Relaxed structures from a DFT study of SiH adsorbed on Si-terminated C54-TiSi2(111) precovered with 17.6 Si per nm²

They can include metastable forms and reference structures, such as a clean host or a free molecule. Learned potentials proposed many of the starting structures, and made any amorphous part.

A slab (HSi73Ti24), relaxed in rev-vdW-DF2 with the first 30 atoms held:
98
Lattice="11.8869 0 0 -3.2621 11.4608 0 0 0 25" pbc="T T F"
Si 0.07 2.651 6
Si 6.014 2.651 6
Si 2.945 6.471 6
Si 8.889 6.471 6
Si -0.123 10.292 6
Si 5.82 10.292 6
Si 3.042 1.896 6.934
Si 8.986 1.896 6.934
Si -0.026 5.716 6.934
Si 5.917 5.716 6.934
Si 2.849 9.536 6.934
Si 8.792 9.536 6.934
Ti 5.072 0.384 7.256
Ti 11.016 0.384 7.256
Ti 2.004 4.204 7.256
Ti 7.947 4.204 7.256
Ti -1.065 8.024 7.256
Ti 4.879 8.024 7.256
Ti -0.968 3.448 8.19
Ti 4.975 3.448 8.19
Ti 1.907 7.269 8.19
Ti 7.85 7.269 8.19
Ti -1.162 11.089 8.19
Ti 4.782 11.089 8.19
Si 1.062 1.936 8.512
Si 7.005 1.936 8.512
Si 3.937 5.757 8.512
Si 9.88 5.757 8.512
Si 0.868 9.577 8.512
Si 6.812 9.577 8.512
Si 3.987 1.198 9.421
Si 9.941 1.211 9.429
Si 0.928 5.045 9.422
Si 6.859 5.025 9.417
Si -2.129 8.844 9.4
Si 3.788 8.856 9.414
Si 2.887 3.448 9.623
Si -0.139 7.289 9.711
Si 5.738 7.292 9.687
Si 2.702 11.125 9.716
Si 8.645 11.09 9.695
Si 8.851 3.495 9.753
Si -0.016 2.699 10.615
Si 2.859 6.51 10.618
Si 8.87 6.497 10.635
Si -0.237 10.316 10.623
Si 5.687 10.316 10.649
Si 5.974 2.695 10.652
Ti 7.735 8.768 10.943
Ti 4.891 4.975 11.039
Ti 1.797 8.843 11.024
Ti 1.978 1.153 11.052
Ti 7.965 1.179 11.094
Ti -0.991 5.015 11.153
Ti 1.934 4.206 11.816
Ti 4.879 0.402 11.934
Ti -1.159 8.022 11.943
Ti 10.92 0.397 11.966
Si 3.918 2.717 11.964
Si 6.851 6.552 11.973
Ti 4.756 7.964 12.046
Si 9.913 2.734 12.123
Ti 7.856 4.186 12.116
Si -2.253 10.3 12.073
Si 0.986 6.588 12.197
Si 3.697 10.367 12.16
Si 6.621 9.68 12.96
Si 0.884 2.214 13.123
Si 6.785 1.826 13.239
Si 3.583 5.79 13.161
Si 0.605 9.685 13.207
Si 9.979 5.907 13.337
Si 8.554 8.098 13.273
Si 2.622 8.178 13.365
Si 2.601 0.324 13.542
Si 8.82 0.411 13.489
Si 5.647 4.149 13.525
Si 0.193 4.641 13.678
Si 7.409 5.877 14.238
Si 4.297 1.794 14.316
Si -2.891 11.055 14.328
Si 2.696 3.593 14.37
Si 10.784 1.514 14.477
Si 9.213 3.418 14.482
Si -0.578 7.939 14.485
Si 3.82 10.473 14.593
Si 5.236 6.721 14.686
Si 1.432 6.637 14.84
Si 5.641 8.971 15.056
Si 7.019 3.177 15.306
Si 1.681 9.071 15.415
Si 8.055 9.123 15.374
Si 0.509 3.099 15.492
Si 6.129 1.011 15.602
Si 9.273 5.585 15.624
Si 3.388 5.491 15.744
Si -2.075 7.816 16.294
H -1.548 8.045 17.679

A slab (HSi73Ti24), relaxed in rev-vdW-DF2 with the first 30 atoms held:
98
Lattice="11.8869 0 0 -3.2621 11.4608 0 0 0 25" pbc="T T F"
Si 0.07 2.651 6
Si 6.014 2.651 6
Si 2.945 6.471 6
Si 8.889 6.471 6
Si -0.123 10.292 6
Si 5.82 10.292 6
Si 3.042 1.896 6.934
Si 8.986 1.896 6.934
Si -0.026 5.716 6.934
Si 5.917 5.716 6.934
Si 2.849 9.536 6.934
Si 8.792 9.536 6.934
Ti 5.072 0.384 7.256
Ti 11.016 0.384 7.256
Ti 2.004 4.204 7.256
Ti 7.947 4.204 7.256
Ti -1.065 8.024 7.256
Ti 4.879 8.024 7.256
Ti -0.968 3.448 8.19
Ti 4.975 3.448 8.19
Ti 1.907 7.269 8.19
Ti 7.85 7.269 8.19
Ti -1.162 11.089 8.19
Ti 4.782 11.089 8.19
Si 1.062 1.936 8.512
Si 7.005 1.936 8.512
Si 3.937 5.757 8.512
Si 9.88 5.757 8.512
Si 0.868 9.577 8.512
Si 6.812 9.577 8.512
Si 4.002 1.207 9.416
Si 9.969 1.204 9.426
Si 0.936 5.026 9.43
Si 6.87 5.004 9.44
Si -2.135 8.849 9.42
Si 3.802 8.854 9.438
Si -0.188 7.268 9.641
Si 2.906 3.465 9.743
Si 8.856 3.462 9.741
Si 5.785 7.269 9.719
Si 2.716 11.116 9.696
Si 8.658 11.086 9.721
Si 5.905 2.667 10.632
Si 8.8 6.472 10.64
Si 2.937 6.578 10.591
Si -0.252 10.306 10.603
Si 5.728 10.293 10.641
Si -0.026 2.719 10.681
Ti 2.026 1.15 10.995
Ti 7.982 1.154 10.994
Ti 7.765 8.762 11.01
Ti -1.043 5.015 11.092
Ti 4.873 4.989 11.05
Ti 1.796 8.867 11.099
Ti -1.177 8.006 11.845
Ti 4.907 0.361 11.892
Si 0.951 6.592 11.895
Ti 10.868 0.367 11.979
Ti 1.859 4.229 11.994
Ti 4.795 7.985 12.006
Ti 7.83 4.15 12.069
Si 3.743 10.385 12.13
Si 3.884 2.7 12.21
Si 9.922 2.73 12.203
Si 6.837 6.516 12.172
Si -2.196 10.328 12.196
Si 6.719 1.925 13.026
Si 0.85 1.982 12.966
Si 3.551 5.942 13.13
Si 6.702 9.653 13.073
Si 0.458 9.627 13.21
Si 9.732 5.829 13.287
Si 5.511 4.101 13.424
Si 8.728 8.13 13.386
Si 2.75 0.431 13.476
Si 8.66 0.374 13.457
Si 2.713 8.418 13.533
Si 0.154 5.534 13.858
Si -3.039 11.39 14.347
Si 7.518 5.502 14.432
Si 10.459 1.827 14.525
Si 3.019 3.599 14.649
Si 5.385 6.619 14.609
Si 8.153 3.063 14.726
Si 0.631 3.446 14.776
Si 3.907 10.276 14.773
Si 1.546 7.067 15.145
Si 5.764 8.847 15.114
Si 3.813 1.468 15.347
Si 6.174 1.648 15.333
Si 0.135 8.991 15.513
Si 8.037 9.436 15.507
Si -2.03 7.968 15.62
Si 3.455 5.689 15.746
Si 9.554 5.568 15.763
Si 0.814 10.963 16.722
Si 3.196 11.242 16.787
H 0.169 10.972 18.079

A slab (HSi73Ti24), relaxed in rev-vdW-DF2 with the first 30 atoms held:
98
Lattice="11.8869 0 0 -3.2621 11.4608 0 0 0 25" pbc="T T F"
Si 0.07 2.651 6
Si 6.014 2.651 6
Si 2.945 6.471 6
Si 8.889 6.471 6
Si -0.123 10.292 6
Si 5.82 10.292 6
Si 3.042 1.896 6.934
Si 8.986 1.896 6.934
Si -0.026 5.716 6.934
Si 5.917 5.716 6.934
Si 2.849 9.536 6.934
Si 8.792 9.536 6.934
Ti 5.072 0.384 7.256
Ti 11.016 0.384 7.256
Ti 2.004 4.204 7.256
Ti 7.947 4.204 7.256
Ti -1.065 8.024 7.256
Ti 4.879 8.024 7.256
Ti -0.968 3.448 8.19
Ti 4.975 3.448 8.19
Ti 1.907 7.269 8.19
Ti 7.85 7.269 8.19
Ti -1.162 11.089 8.19
Ti 4.782 11.089 8.19
Si 1.062 1.936 8.512
Si 7.005 1.936 8.512
Si 3.937 5.757 8.512
Si 9.88 5.757 8.512
Si 0.868 9.577 8.512
Si 6.812 9.577 8.512
Si 3.994 1.193 9.418
Si 9.939 1.209 9.428
Si 0.942 5.046 9.409
Si 6.856 5.023 9.419
Si -2.12 8.833 9.423
Si 3.79 8.853 9.425
Si 2.884 3.45 9.608
Si -0.139 7.278 9.705
Si 5.752 7.3 9.717
Si 2.709 11.117 9.727
Si 8.642 11.073 9.676
Si 8.846 3.483 9.757
Si -0.031 2.694 10.6
Si 2.848 6.508 10.614
Si 8.84 6.481 10.634
Si -0.25 10.311 10.636
Si 5.988 2.695 10.654
Si 5.704 10.284 10.691
Ti 1.969 1.166 11.004
Ti 4.885 4.978 11.039
Ti 1.78 8.824 11.014
Ti 7.763 8.761 10.99
Ti 7.993 1.158 11.121
Ti -0.998 5 11.08
Ti 1.921 4.215 11.799
Ti 10.915 0.409 11.902
Si 3.904 2.721 11.913
Ti -1.187 8.051 11.915
Ti 4.872 0.41 11.955
Si 6.836 6.522 12.03
Si 9.925 2.751 12.148
Ti 7.827 4.161 12.121
Ti 4.779 7.978 12.077
Si -2.273 10.338 12.099
Si 0.942 6.587 12.247
Si 3.675 10.345 12.183
Si 0.834 2.2 13.063
Si 3.536 5.793 13.147
Si 6.78 9.653 13.107
Si 9.906 5.799 13.2
Si 0.649 9.698 13.199
Si 6.836 1.8 13.26
Si 8.577 7.984 13.386
Si 2.579 8.132 13.37
Si 8.888 0.343 13.521
Si 2.644 0.443 13.451
Si 5.594 4.108 13.499
Si 0.172 4.648 13.622
Si 4.35 1.915 14.287
Si 7.486 5.855 14.334
Si 2.638 3.614 14.364
Si 10.916 1.33 14.508
Si 9.319 3.289 14.488
Si -1.212 8.832 14.494
Si 3.705 10.44 14.606
Si -2.597 10.85 14.552
Si 5.239 6.627 14.699
Si 1.352 6.62 14.995
Si 5.478 8.908 14.95
Si 7.099 3.243 15.256
Si 1.714 9.123 15.386
Si 0.443 3.13 15.479
Si 9.549 5.424 15.532
Si 7.886 9.028 15.477
Si 6.161 1.078 15.587
Si 3.342 5.469 15.758
Si -0.727 7.095 16.044
H -0.686 7.512 17.486

A slab (Si72Ti24), relaxed in rev-vdW-DF2 with the first 30 atoms held:
96
Lattice="11.8869 0 0 -3.2621 11.4608 0 0 0 25" pbc="T T F"
Si 0.07 2.651 6
Si 6.014 2.651 6
Si 2.945 6.471 6
Si 8.889 6.471 6
Si -0.123 10.292 6
Si 5.82 10.292 6
Si 3.042 1.896 6.934
Si 8.986 1.896 6.934
Si -0.026 5.716 6.934
Si 5.917 5.716 6.934
Si 2.849 9.536 6.934
Si 8.792 9.536 6.934
Ti 5.072 0.384 7.256
Ti 11.016 0.384 7.256
Ti 2.004 4.204 7.256
Ti 7.947 4.204 7.256
Ti -1.065 8.024 7.256
Ti 4.879 8.024 7.256
Ti -0.968 3.448 8.19
Ti 4.975 3.448 8.19
Ti 1.907 7.269 8.19
Ti 7.85 7.269 8.19
Ti -1.162 11.089 8.19
Ti 4.782 11.089 8.19
Si 1.062 1.936 8.512
Si 7.005 1.936 8.512
Si 3.937 5.757 8.512
Si 9.88 5.757 8.512
Si 0.868 9.577 8.512
Si 6.812 9.577 8.512
Si 3.98 1.198 9.415
Si 9.953 1.199 9.425
Si 6.86 5.029 9.43
Si 0.946 5.052 9.41
Si -2.125 8.828 9.414
Si 3.793 8.857 9.43
Si 2.886 3.456 9.629
Si 8.838 3.473 9.725
Si -0.145 7.281 9.714
Si 5.75 7.293 9.715
Si 2.705 11.127 9.732
Si 8.657 11.069 9.692
Si 0.003 2.688 10.615
Si 5.956 2.698 10.648
Si 2.877 6.54 10.604
Si 8.814 6.486 10.62
Si -0.232 10.311 10.622
Si 5.702 10.298 10.69
Ti 1.987 1.144 11.039
Ti -1.028 4.971 11.022
Ti 7.744 8.764 10.963
Ti 7.97 1.169 11.06
Ti 4.878 4.992 11.053
Ti 1.791 8.845 11.057
Ti 1.925 4.246 11.832
Ti 10.967 0.397 11.934
Ti 4.86 0.401 11.963
Si 3.906 2.73 11.963
Ti -1.141 8.004 11.956
Si 9.898 2.714 12.051
Ti 7.814 4.161 12.069
Si 6.838 6.553 12.093
Ti 4.783 8.004 12.061
Si -2.221 10.276 12.109
Si 0.957 6.574 12.18
Si 3.684 10.388 12.199
Si 0.922 2.199 13.111
Si 9.739 5.78 13.098
Si 6.777 9.672 13.073
Si 6.833 1.844 13.19
Si 3.496 5.865 13.193
Si 0.535 9.674 13.242
Si 8.864 0.406 13.418
Si 5.564 4.173 13.448
Si 8.663 8.099 13.379
Si 2.611 8.184 13.403
Si 0.057 4.704 13.546
Si 2.621 0.381 13.58
Si 4.31 1.956 14.34
Si 10.832 1.49 14.438
Si 9.42 3.525 14.358
Si 2.643 3.728 14.412
Si 7.566 5.929 14.407
Si -0.344 7.018 14.424
Si -2.904 11.011 14.372
Si 5.322 6.746 14.618
Si 3.818 10.537 14.627
Si 5.626 9.002 15.029
Si 7.185 3.44 15.084
Si 0.435 3.245 15.418
Si 1.77 9.442 15.365
Si 6.265 1.242 15.531
Si 1.802 7.084 15.455
Si 8.075 9.059 15.489
Si 9.795 5.62 15.595
Si 3.595 5.513 15.824
